Relaxed structures from a DFT study of Mo at the Σ5 (210)[001] symmetric tilt grain boundary in fcc Ir

They can include metastable forms and reference structures, such as a clean host or a free molecule. Learned potentials proposed many of the starting structures, and made any amorphous part.

A periodic cell (Ir149Mo), relaxed in r2SCAN with the first 25 atoms held:
150
Lattice="9.6125 4.2988 0 0 8.5976 0 0 0 26.6006" pbc="T T T"
Ir 0 0.479 1.174
Ir 1.923 4.778 1.174
Ir 5.767 4.778 1.174
Ir 3.845 9.077 1.174
Ir 7.69 9.077 1.174
Ir 0 3.017 1.84
Ir 3.845 3.017 1.84
Ir 1.923 7.316 1.84
Ir 5.767 7.316 1.84
Ir 7.69 11.615 1.84
Ir 0 2.996 24.702
Ir 3.845 2.996 24.702
Ir 1.923 7.295 24.702
Ir 5.767 7.295 24.702
Ir 7.69 11.594 24.702
Ir 0 0.45 25.368
Ir 1.923 4.749 25.368
Ir 5.767 4.749 25.368
Ir 3.845 9.048 25.368
Ir 7.69 9.048 25.368
Ir 1.922 2.208 26.577
Ir 0 6.507 26.577
Ir 3.845 6.507 26.577
Ir 7.69 6.507 26.577
Ir 5.767 10.806 26.577
Ir 1.923 1.301 2.747
Ir 0 5.6 2.748
Ir 3.845 5.6 2.748
Ir 7.69 5.6 2.748
Ir 5.767 9.899 2.748
Ir 1.922 3.86 3.644
Ir 5.767 3.86 3.644
Ir 0 8.159 3.644
Ir 3.845 8.158 3.644
Ir 7.689 8.159 3.644
Ir 0 2.16 4.452
Ir 3.845 2.159 4.451
Ir 1.922 6.458 4.452
Ir 5.767 6.458 4.452
Ir 7.689 10.757 4.452
Ir 3.844 4.734 5.327
Ir 7.689 4.735 5.325
Ir 1.922 9.033 5.326
Ir 5.766 9.034 5.326
Ir 9.611 9.034 5.325
Ir 1.922 3.02 6.23
Ir 5.767 3.02 6.23
Ir -0.001 7.319 6.229
Ir 3.845 7.319 6.23
Ir 7.69 7.319 6.229
Ir 1.921 5.611 7.008
Ir 5.767 5.611 7.008
Ir 9.611 5.612 7.007
Ir 3.844 9.911 7.008
Ir 7.69 9.91 7.007
Ir -0.001 3.896 7.913
Ir 3.845 3.895 7.914
Ir 7.69 3.895 7.913
Ir 1.922 8.195 7.912
Ir 5.767 8.194 7.912
Ir 1.922 2.174 8.788
Ir -0.001 6.472 8.786
Ir 3.844 6.47 8.789
Ir 7.689 6.472 8.785
Ir 5.767 10.771 8.788
Ir -0.001 0.473 9.591
Ir 1.922 4.773 9.594
Ir 5.766 4.773 9.593
Ir 3.844 9.073 9.586
Ir 7.689 9.071 9.591
Ir 3.844 3.033 10.495
Ir 1.923 7.33 10.489
Ir 5.765 7.33 10.489
Ir 9.61 7.323 10.491
Ir 7.69 11.622 10.491
Ir 1.919 1.31 11.402
Ir 0.005 5.606 11.395
Ir 3.844 5.614 11.407
Ir 7.683 5.605 11.396
Ir 5.768 9.907 11.402
Ir 1.917 3.856 12.069
Ir 5.771 3.856 12.069
Ir 0 8.153 12.065
Ir 3.844 8.179 12.054
Ir 7.688 8.153 12.065
Ir 9.587 6.402 13.232
Ir 7.714 10.7 13.233
Ir 3.844 2.078 13.289
Ir 1.918 6.395 13.296
Ir 5.771 6.395 13.296
Ir 1.923 3.822 14.475
Ir 5.768 3.821 14.475
Ir 0.004 8.11 14.475
Ir 3.846 8.082 14.47
Ir 7.688 8.11 14.475
Ir 3.845 5.589 15.14
Ir 7.712 5.564 15.128
Ir 9.591 9.862 15.128
Ir 1.925 1.282 15.155
Ir 5.765 9.88 15.155
Ir -0.001 3.003 16.054
Ir 3.845 2.979 16.052
Ir 1.933 7.301 16.05
Ir 5.756 7.302 16.051
Ir 7.691 11.6 16.053
Ir 0.002 0.436 16.942
Ir 1.922 4.734 16.948
Ir 5.768 4.734 16.948
Mo 3.845 9.037 16.92
Ir 7.687 9.034 16.942
Ir 1.932 2.125 17.745
Ir 3.845 6.441 17.749
Ir 5.758 10.723 17.745
Ir 7.692 6.439 17.754
Ir 9.61 10.738 17.754
Ir 3.845 3.841 18.633
Ir 7.708 3.884 18.637
Ir 1.934 8.162 18.614
Ir 5.756 8.161 18.613
Ir 9.595 8.183 18.637
Ir 0.006 1.275 19.527
Ir 1.923 5.577 19.526
Ir 5.766 5.577 19.526
Ir 3.844 9.868 19.497
Ir 7.683 9.872 19.527
Ir 1.92 2.982 20.307
Ir 5.771 2.981 20.307
Ir 3.846 7.289 20.307
Ir 7.705 7.277 20.326
Ir 9.599 11.576 20.325
Ir 0.001 4.705 21.217
Ir 3.845 4.703 21.212
Ir 7.689 4.705 21.217
Ir 1.925 9.002 21.211
Ir 5.764 9.002 21.211
Ir 0.003 2.127 22.085
Ir 3.845 2.133 22.102
Ir 1.924 6.43 22.085
Ir 5.766 6.43 22.085
Ir 7.687 10.725 22.085
Ir 1.922 3.831 22.895
Ir 5.767 3.831 22.894
Ir 0.002 8.126 22.897
Ir 3.845 8.132 22.892
Ir 7.689 8.126 22.897
Ir 1.919 1.275 23.789
Ir -0.001 5.575 23.792
Ir 3.845 5.574 23.79
Ir 7.691 5.574 23.793
Ir 5.77 9.872 23.789

A periodic cell (Ir149Mo), relaxed in r2SCAN with the first 25 atoms held:
150
Lattice="9.6125 4.2988 0 0 8.5976 0 0 0 26.6006" pbc="T T T"
Ir 0 0.479 1.174
Ir 1.923 4.778 1.174
Ir 5.767 4.778 1.174
Ir 3.845 9.077 1.174
Ir 7.69 9.077 1.174
Ir 0 3.017 1.84
Ir 3.845 3.017 1.84
Ir 1.923 7.316 1.84
Ir 5.767 7.316 1.84
Ir 7.69 11.615 1.84
Ir 0 2.996 24.702
Ir 3.845 2.996 24.702
Ir 1.923 7.295 24.702
Ir 5.767 7.295 24.702
Ir 7.69 11.594 24.702
Ir 0 0.45 25.368
Ir 1.923 4.749 25.368
Ir 5.767 4.749 25.368
Ir 3.845 9.048 25.368
Ir 7.69 9.048 25.368
Ir 1.922 2.208 26.577
Ir 0 6.507 26.577
Ir 3.845 6.507 26.577
Ir 7.69 6.507 26.577
Ir 5.767 10.806 26.577
Ir 1.921 1.301 2.747
Ir 0 5.599 2.747
Ir 7.689 5.599 2.747
Ir 5.768 9.898 2.747
Ir 3.845 5.597 2.754
Ir 1.921 3.858 3.645
Ir 5.768 3.858 3.645
Ir -0.001 8.158 3.643
Ir 3.845 8.158 3.644
Ir 7.69 8.158 3.643
Ir 3.844 2.157 4.449
Ir 1.921 6.458 4.451
Ir 5.768 6.458 4.451
Ir 9.611 6.456 4.451
Ir 7.69 10.755 4.451
Ir 3.844 4.732 5.325
Ir 7.689 4.734 5.326
Ir 1.921 9.032 5.326
Ir 5.766 9.032 5.327
Ir 9.611 9.032 5.326
Ir 1.919 3.018 6.231
Ir 5.769 3.017 6.231
Ir 3.844 7.318 6.23
Ir 7.69 7.316 6.228
Ir 9.611 11.616 6.228
Ir 0 1.308 7.007
Ir 1.922 5.608 7.006
Ir 5.766 5.608 7.006
Ir 3.844 9.91 7.01
Ir 7.688 9.905 7.007
Ir 0.003 3.888 7.914
Ir 3.844 3.897 7.899
Ir 7.685 3.887 7.914
Ir 1.923 8.19 7.915
Ir 5.765 8.19 7.915
Ir 1.925 2.167 8.79
Ir 0.002 6.466 8.782
Ir 3.844 6.465 8.789
Ir 7.686 6.466 8.782
Ir 5.763 10.765 8.79
Ir 1.925 4.763 9.596
Ir 5.762 4.763 9.596
Ir 9.598 4.759 9.581
Ir 3.844 9.068 9.594
Ir 7.701 9.058 9.582
Ir 0.001 3.017 10.489
Ir 3.843 3.006 10.544
Ir 1.923 7.321 10.495
Ir 5.764 7.321 10.495
Ir 7.686 11.614 10.489
Ir 1.934 1.3 11.419
Ir 3.843 5.58 11.397
Ir 7.704 5.612 11.391
Ir 5.753 9.897 11.42
Ir 9.595 9.911 11.391
Ir 1.908 3.854 12.064
Ir 5.778 3.853 12.064
Ir 7.689 8.149 12.066
Ir 3.844 8.153 12.064
Ir 9.61 12.448 12.066
Ir 0.008 2.098 13.272
Mo 3.843 2.079 13.275
Ir 1.921 6.393 13.274
Ir 5.767 6.392 13.273
Ir 7.68 10.695 13.273
Ir 1.912 3.83 14.476
Ir 5.779 3.83 14.476
Ir -0.001 8.126 14.475
Ir 3.845 8.131 14.475
Ir 7.691 8.127 14.475
Ir 1.934 1.28 15.121
Ir 3.845 5.561 15.144
Ir 7.706 5.593 15.15
Ir 5.755 9.878 15.121
Ir 9.596 9.891 15.15
Ir 3.845 2.984 15.997
Ir 1.924 7.299 16.045
Ir 5.765 7.3 16.044
Ir 0.003 2.996 16.05
Ir 7.687 11.593 16.05
Ir 1.926 4.739 16.942
Ir 5.763 4.738 16.942
Ir 3.844 9.044 16.945
Ir 9.599 4.734 16.957
Ir 7.702 9.033 16.957
Ir 1.926 2.142 17.751
Ir 0.002 6.441 17.759
Ir 3.845 6.44 17.751
Ir 7.687 6.441 17.759
Ir 5.764 10.74 17.751
Ir 0.004 3.864 18.627
Ir 3.845 3.873 18.642
Ir 7.686 3.863 18.627
Ir 1.924 8.167 18.626
Ir 5.766 8.166 18.626
Ir 0 1.282 19.532
Ir 1.922 5.583 19.533
Ir 5.767 5.583 19.533
Ir 3.844 9.885 19.529
Ir 7.688 9.88 19.532
Ir 1.92 2.991 20.308
Ir 5.771 2.991 20.308
Ir 0 7.29 20.311
Ir 3.845 7.292 20.309
Ir 7.691 7.29 20.311
Ir -0.001 4.708 21.214
Ir 3.844 4.707 21.215
Ir 7.689 4.708 21.214
Ir 1.922 9.006 21.214
Ir 5.767 9.007 21.213
Ir 3.845 2.131 22.091
Ir 1.922 6.432 22.089
Ir 5.768 6.432 22.089
Ir 9.611 6.43 22.09
Ir 7.691 10.729 22.09
Ir 1.921 3.832 22.895
Ir 5.769 3.832 22.895
Ir -0.001 8.132 22.897
Ir 3.845 8.132 22.895
Ir 7.69 8.132 22.896
Ir 1.921 1.276 23.792
Ir 0 5.575 23.792
Ir 3.845 5.572 23.785
Ir 7.689 5.574 23.792
Ir 5.768 9.873 23.791

A slab (Ir149Mo), relaxed in r2SCAN with the first 25 atoms held:
150
Lattice="9.6125 4.2988 0 0 8.5976 0 0 0 38" pbc="T T F"
Ir 3.841 2.992 17.566
Ir 1.919 7.29 17.566
Ir 5.764 7.291 17.566
Ir 9.609 7.291 17.566
Ir 7.686 11.589 17.566
Ir 1.919 4.738 18.228
Ir 5.764 4.738 18.228
Ir 9.609 4.738 18.228
Ir 3.841 9.037 18.228
Ir 7.686 9.037 18.228
Ir 1.919 2.225 19.44
Ir 3.841 6.523 19.44
Ir 7.686 6.523 19.44
Ir 5.764 10.822 19.44
Ir 9.609 10.822 19.44
Ir 1.919 4.814 20.633
Ir 5.764 4.814 20.633
Ir 9.609 4.814 20.633
Ir 3.841 9.113 20.633
Ir 7.686 9.113 20.633
Ir 3.841 3.043 21.301
Ir 1.919 7.341 21.301
Ir 5.764 7.341 21.301
Ir 9.609 7.341 21.301
Ir 7.686 11.64 21.301
Ir 0.004 2.082 6.505
Ir 3.845 2.127 6.48
Ir 1.927 6.438 6.497
Ir 5.763 6.439 6.497
Ir 7.685 10.68 6.505
Ir 1.909 3.831 7.221
Ir 5.778 3.831 7.221
Ir 3.843 8.144 7.23
Ir 7.71 8.11 7.231
Ir 9.589 12.407 7.231
Ir 1.93 1.24 8.011
Ir 0.001 5.524 7.999
Ir 3.844 5.53 8.016
Ir 7.686 5.525 7.999
Ir 5.756 9.838 8.013
Mo 3.844 3.009 8.849
Ir 0.002 3.005 8.922
Ir 1.922 7.305 8.927
Ir 5.766 7.305 8.927
Ir 7.685 11.602 8.922
Ir 1.946 4.708 9.786
Ir 5.74 4.709 9.786
Ir 9.609 4.729 9.799
Ir 3.843 9.042 9.781
Ir 7.69 9.029 9.799
Ir 1.931 2.129 10.603
Ir 3.843 6.409 10.62
Ir 7.705 6.442 10.619
Ir 5.754 10.727 10.603
Ir 9.593 10.741 10.619
Ir 0.004 3.849 11.483
Ir 3.843 3.837 11.489
Ir 7.681 3.849 11.483
Ir 1.921 8.145 11.488
Ir 5.765 8.145 11.487
Ir 1.915 5.555 12.358
Ir 5.768 5.555 12.358
Ir 9.596 5.554 12.379
Ir 3.841 9.863 12.363
Ir 7.7 9.852 12.379
Ir 1.919 2.972 13.168
Ir 5.767 2.972 13.169
Ir 3.843 7.274 13.168
Ir 7.686 7.274 13.177
Ir 9.611 11.573 13.177
Ir 3.842 4.703 14.096
Ir 7.685 4.698 14.082
Ir 1.92 9.001 14.083
Ir 5.764 9.001 14.083
Ir 9.611 8.997 14.082
Ir 3.842 2.121 14.938
Ir 1.919 6.417 14.937
Ir 5.765 6.418 14.937
Ir 9.608 6.415 14.941
Ir 7.688 10.714 14.942
Ir 1.915 3.82 15.752
Ir 5.768 3.82 15.752
Ir 3.842 8.118 15.751
Ir 7.687 8.118 15.754
Ir 9.61 12.416 15.754
Ir 3.841 5.569 16.649
Ir 1.918 1.274 16.656
Ir 7.685 5.572 16.657
Ir 5.763 9.872 16.656
Ir 9.609 9.87 16.657
Ir 1.919 1.323 22.217
Ir 3.841 5.621 22.216
Ir 7.686 5.622 22.217
Ir 5.763 9.92 22.217
Ir 9.608 9.921 22.217
Ir 1.92 3.885 23.098
Ir 5.765 3.884 23.097
Ir 3.842 8.183 23.098
Ir 7.688 8.184 23.098
Ir 9.61 12.482 23.098
Ir 3.841 2.182 23.914
Ir 1.919 6.48 23.914
Ir 5.764 6.48 23.914
Ir 9.609 6.481 23.914
Ir 7.686 10.779 23.914
Ir 3.842 4.752 24.798
Ir 7.687 4.752 24.798
Ir 1.92 9.051 24.798
Ir 5.765 9.051 24.798
Ir 9.61 9.051 24.798
Ir 1.919 3.038 25.672
Ir 5.764 3.038 25.672
Ir 3.841 7.336 25.672
Ir 7.686 7.336 25.672
Ir 9.609 11.635 25.672
Ir 1.92 5.629 26.498
Ir 5.765 5.63 26.498
Ir 9.61 5.63 26.498
Ir 3.842 9.928 26.498
Ir 7.687 9.928 26.498
Ir 3.842 3.906 27.381
Ir 7.687 3.906 27.381
Ir 1.919 8.205 27.381
Ir 5.764 8.205 27.381
Ir 9.61 8.205 27.381
Ir 1.921 2.207 28.215
Ir 3.843 6.505 28.215
Ir 7.688 6.505 28.215
Ir 5.766 10.804 28.215
Ir 9.611 10.804 28.215
Ir 1.919 4.79 29.068
Ir 5.764 4.79 29.068
Ir 9.609 4.79 29.068
Ir 3.842 9.089 29.068
Ir 7.687 9.089 29.068
Ir -0.001 3.008 30.011
Ir 3.844 3.008 30.011
Ir 1.922 7.306 30.011
Ir 5.767 7.306 30.011
Ir 7.689 11.605 30.011
Ir 1.921 1.306 30.763
Ir 3.843 5.605 30.763
Ir 7.688 5.605 30.763
Ir 5.766 9.903 30.763
Ir 9.611 9.903 30.763
Ir 1.922 3.89 31.499
Ir 5.767 3.89 31.499
Ir 0 8.189 31.499
Ir 3.845 8.189 31.499
Ir 7.69 8.189 31.499

A slab (Ir149Mo), relaxed in r2SCAN with the first 25 atoms held:
150
Lattice="9.6125 4.2988 0 0 8.5976 0 0 0 38" pbc="T T F"
Ir 3.841 2.992 17.566
Ir 1.919 7.29 17.566
Ir 5.764 7.291 17.566
Ir 9.609 7.291 17.566
Ir 7.686 11.589 17.566
Ir 1.919 4.738 18.228
Ir 5.764 4.738 18.228
Ir 9.609 4.738 18.228
Ir 3.841 9.037 18.228
Ir 7.686 9.037 18.228
Ir 1.919 2.225 19.44
Ir 3.841 6.523 19.44
Ir 7.686 6.523 19.44
Ir 5.764 10.822 19.44
Ir 9.609 10.822 19.44
Ir 1.919 4.814 20.633
Ir 5.764 4.814 20.633
Ir 9.609 4.814 20.633
Ir 3.841 9.113 20.633
Ir 7.686 9.113 20.633
Ir 3.841 3.043 21.301
Ir 1.919 7.341 21.301
Ir 5.764 7.341 21.301
Ir 9.609 7.341 21.301
Ir 7.686 11.64 21.301
Ir 0.001 2.111 6.498
Ir 3.846 2.111 6.498
Ir 1.923 6.41 6.498
Ir 5.768 6.41 6.498
Ir 7.691 10.708 6.498
Ir 1.922 3.819 7.243
Ir 5.767 3.819 7.243
Ir -0.001 8.118 7.243
Ir 3.844 8.118 7.243
Ir 7.689 8.118 7.243
Ir 1.922 1.221 7.984
Ir 0 5.52 7.984
Ir 3.845 5.52 7.984
Ir 7.689 5.52 7.984
Ir 5.767 9.819 7.984
Ir -0.001 3.004 8.925
Ir 3.844 3.005 8.925
Ir 1.922 7.303 8.925
Ir 5.767 7.303 8.925
Ir 7.689 11.602 8.925
Ir 1.921 4.724 9.799
Ir 5.766 4.724 9.799
Ir 9.611 4.724 9.799
Ir 3.844 9.023 9.799
Ir 7.689 9.023 9.799
Ir 1.921 2.12 10.61
Ir 3.844 6.419 10.61
Ir 7.689 6.419 10.61
Ir 5.766 10.718 10.61
Ir 9.611 10.718 10.61
Ir 3.843 3.843 11.49
Ir 7.688 3.843 11.49
Ir 1.921 8.142 11.49
Ir 5.766 8.142 11.49
Ir 9.611 8.142 11.49
Ir 1.92 5.558 12.367
Ir 5.765 5.558 12.367
Ir 9.61 5.558 12.367
Ir 3.842 9.856 12.367
Ir 7.687 9.857 12.367
Ir 1.921 2.971 13.17
Ir 5.766 2.971 13.17
Ir 3.843 7.27 13.169
Ir 7.688 7.27 13.17
Ir 9.611 11.569 13.17
Ir 3.842 4.697 14.084
Ir 7.687 4.697 14.085
Ir 1.92 8.996 14.085
Ir 5.765 8.996 14.085
Ir 9.61 8.996 14.085
Ir 3.842 2.117 14.94
Ir 1.92 6.415 14.94
Ir 5.765 6.415 14.94
Ir 9.61 6.416 14.94
Ir 7.687 10.714 14.94
Ir 1.92 3.817 15.751
Ir 5.764 3.817 15.751
Ir 3.842 8.116 15.751
Ir 7.687 8.116 15.751
Ir 9.609 12.415 15.751
Ir 1.919 1.272 16.656
Ir 3.841 5.57 16.656
Ir 7.686 5.571 16.656
Ir 5.763 9.869 16.656
Ir 9.608 9.87 16.656
Ir 1.918 1.323 22.218
Ir 3.841 5.623 22.215
Ir 7.685 5.621 22.218
Ir 5.763 9.921 22.218
Ir 9.61 9.92 22.218
Ir 1.917 3.884 23.098
Ir 5.768 3.884 23.098
Ir 3.842 8.184 23.097
Ir 7.688 8.183 23.096
Ir 9.609 12.482 23.096
Ir 3.841 2.185 23.916
Ir 1.917 6.481 23.918
Ir 5.765 6.481 23.918
Ir 9.608 6.479 23.913
Ir 7.686 10.777 23.913
Ir 3.842 4.759 24.779
Ir 7.686 4.75 24.802
Ir 9.611 9.049 24.801
Ir 1.92 9.052 24.8
Ir 5.765 9.052 24.8
Ir 1.924 3.039 25.677
Ir 5.759 3.039 25.677
Ir 3.841 7.334 25.674
Ir 7.686 7.336 25.672
Ir 9.61 11.635 25.672
Ir 1.921 5.626 26.505
Ir 5.763 5.625 26.505
Ir 9.599 5.623 26.489
Ir 3.842 9.924 26.499
Ir 7.698 9.922 26.489
Ir 0.003 3.907 27.38
Ir 3.842 3.891 27.407
Ir 7.681 3.908 27.38
Ir 1.92 8.201 27.384
Ir 5.764 8.202 27.384
Ir 1.929 2.203 28.217
Ir 3.843 6.492 28.212
Ir 7.701 6.515 28.214
Ir 5.757 10.801 28.217
Ir 9.597 10.813 28.214
Ir 1.933 4.781 29.082
Ir 5.751 4.78 29.082
Ir 9.611 4.785 29.067
Ir 3.842 9.107 29.068
Ir 7.686 9.084 29.067
Ir 0.028 3.002 30.015
Ir 1.922 7.308 30.02
Ir 5.766 7.308 30.019
Ir 7.661 11.6 30.016
Mo 3.845 3.045 30.071
Ir 3.843 5.643 30.75
Ir 1.927 1.303 30.755
Ir 7.702 5.606 30.753
Ir 5.759 9.901 30.755
Ir 9.596 9.904 30.753
Ir 1.958 3.861 31.513
Ir 5.731 3.862 31.514
Ir 7.717 8.161 31.492
Ir 3.845 8.262 31.511
Ir 9.585 12.46 31.492

A slab (Ir149Mo), relaxed in r2SCAN with the first 25 atoms held:
150
Lattice="9.6125 4.2988 0 0 8.5976 0 0 0 38" pbc="T T F"
Ir 3.841 2.992 17.566
Ir 1.919 7.29 17.566
Ir 5.764 7.291 17.566
Ir 9.609 7.291 17.566
Ir 7.686 11.589 17.566
Ir 1.919 4.738 18.228
Ir 5.764 4.738 18.228
Ir 9.609 4.738 18.228
Ir 3.841 9.037 18.228
Ir 7.686 9.037 18.228
Ir 1.919 2.225 19.44
Ir 3.841 6.523 19.44
Ir 7.686 6.523 19.44
Ir 5.764 10.822 19.44
Ir 9.609 10.822 19.44
Ir 1.919 4.814 20.633
Ir 5.764 4.814 20.633
Ir 9.609 4.814 20.633
Ir 3.841 9.113 20.633
Ir 7.686 9.113 20.633
Ir 3.841 3.043 21.301
Ir 1.919 7.341 21.301
Ir 5.764 7.341 21.301
Ir 9.609 7.341 21.301
Ir 7.686 11.64 21.301
Ir -0.001 2.117 6.498
Ir 3.845 2.117 6.498
Ir 1.922 6.415 6.498
Ir 5.767 6.415 6.498
Ir 7.689 10.714 6.498
Ir 1.92 3.825 7.243
Ir 5.765 3.825 7.243
Ir 3.843 8.123 7.243
Ir 7.688 8.123 7.243
Ir 9.61 12.422 7.243
Ir 1.921 1.227 7.984
Ir 3.843 5.526 7.984
Ir 7.688 5.526 7.984
Ir 5.766 9.825 7.984
Ir 9.611 9.825 7.984
Ir 3.843 3.01 8.925
Ir 1.92 7.309 8.925
Ir 5.765 7.309 8.925
Ir 9.61 7.309 8.925
Ir 7.688 11.608 8.925
Ir 1.92 4.729 9.799
Ir 5.765 4.729 9.799
Ir 9.61 4.729 9.799
Ir 3.843 9.028 9.799
Ir 7.688 9.028 9.799
Ir 1.92 2.125 10.61
Ir 3.842 6.424 10.61
Ir 7.687 6.424 10.61
Ir 5.765 10.723 10.61
Ir 9.61 10.723 10.61
Ir 3.842 3.848 11.49
Ir 7.687 3.848 11.49
Ir 1.92 8.146 11.49
Ir 5.764 8.146 11.49
Ir 9.61 8.146 11.49
Ir 1.919 5.562 12.367
Ir 5.764 5.562 12.368
Ir 9.609 5.562 12.367
Ir 3.841 9.861 12.367
Ir 7.686 9.861 12.368
Ir 1.92 2.975 13.17
Ir 5.765 2.975 13.17
Ir 3.842 7.274 13.17
Ir 7.687 7.274 13.169
Ir 9.61 11.572 13.17
Ir 3.842 4.7 14.085
Ir 7.687 4.7 14.085
Ir 1.919 8.999 14.085
Ir 5.764 8.999 14.085
Ir 9.609 8.999 14.085
Ir 3.842 2.119 14.94
Ir 1.919 6.418 14.941
Ir 5.764 6.418 14.94
Ir 9.609 6.418 14.94
Ir 7.687 10.717 14.94
Ir 1.919 3.819 15.75
Ir 5.764 3.819 15.751
Ir 3.841 8.118 15.751
Ir 7.687 8.118 15.751
Ir 9.609 12.417 15.751
Ir 1.918 1.273 16.656
Ir 3.841 5.572 16.656
Ir 7.686 5.572 16.656
Ir 5.763 9.871 16.656
Ir 9.608 9.87 16.656
Ir 1.919 1.322 22.216
Ir 3.841 5.625 22.215
Ir 7.686 5.623 22.214
Ir 5.763 9.922 22.214
Ir 9.608 9.923 22.214
Ir 1.92 3.885 23.093
Ir 5.764 3.886 23.098
Ir 3.842 8.187 23.097
Ir 7.687 8.185 23.097
Ir 9.61 12.485 23.097
Ir 3.843 2.185 23.921
Ir 1.918 6.483 23.915
Ir 5.765 6.482 23.913
Ir 9.606 6.484 23.921
Ir 7.685 10.781 23.913
Ir 3.842 4.756 24.795
Ir 7.692 4.754 24.792
Ir 1.92 9.057 24.802
Ir 5.76 9.053 24.793
Ir 9.61 9.055 24.795
Ir 1.919 3.045 25.661
Ir 5.76 3.036 25.674
Ir 3.839 7.342 25.674
Ir 7.69 7.335 25.673
Ir 9.611 11.641 25.674
Ir 0.002 1.332 26.51
Ir 1.92 5.629 26.5
Ir 5.765 5.632 26.493
Ir 3.837 9.93 26.51
Ir 7.687 9.931 26.493
Ir 3.844 3.907 27.38
Ir 7.673 3.9 27.358
Ir 1.919 8.207 27.384
Ir 5.777 8.199 27.358
Ir 9.607 8.206 27.38
Ir 3.847 6.509 28.217
Ir 7.694 6.502 28.217
Ir 5.759 10.801 28.217
Ir 9.606 10.808 28.218
Ir 1.92 2.204 28.269
Ir 0.021 0.499 29.098
Ir 1.919 4.775 29.066
Ir 5.788 4.809 29.062
Ir 3.818 9.096 29.099
Ir 7.663 9.108 29.061
Ir 3.849 3.016 30.015
Ir 1.921 7.28 29.989
Ir 5.765 7.325 29.995
Ir 9.605 7.314 30.016
Ir 7.688 11.624 29.994
Ir 3.86 5.603 30.748
Ir 9.594 9.901 30.749
Mo 1.921 1.343 30.795
Ir 7.7 5.611 30.775
Ir 5.753 9.909 30.775
Ir 1.922 3.902 31.517
Ir 5.774 3.894 31.499
Ir 0.029 8.214 31.52
Ir 3.812 8.216 31.521
Ir 7.68 8.194 31.499
